Relaxed point defects in YNiIn (P-62m)

Each is one defect in a periodic cell, named by the atoms that it adds and removes. Nearby atoms may have rearranged, and its site needn't be the most stable one. Unless it was free, the lattice is the bulk crystal's, which may come from another functional.

One interstitial H atom (HIn6Ni6Y6), relaxed in r2SCAN with the lattice free:
19
Lattice="-3.7111 -6.4278 0 7.4222 0 0 0 0 7.5915" pbc="T T T"
Ni 3.774 -2.078 1.762
In 1.897 -6.359 1.902
In -2.706 -4.74 1.902
Ni 0.063 -4.221 1.928
In 0.998 -1.563 1.902
Ni -3.648 -6.363 3.793
Y -0.589 -6.415 3.793
Y 2.289 -3.688 3.793
Y 5.911 -2.559 3.793
In 1.897 -6.359 5.683
In -2.706 -4.74 5.683
Ni 0.063 -4.221 5.657
In 0.998 -1.563 5.683
Ni 3.774 -2.078 5.823
Ni -3.648 -6.363 7.588
Y -0.611 -6.324 7.588
Y 2.221 -3.752 7.588
Y -1.422 -2.586 7.588
H 3.774 -2.078 7.588
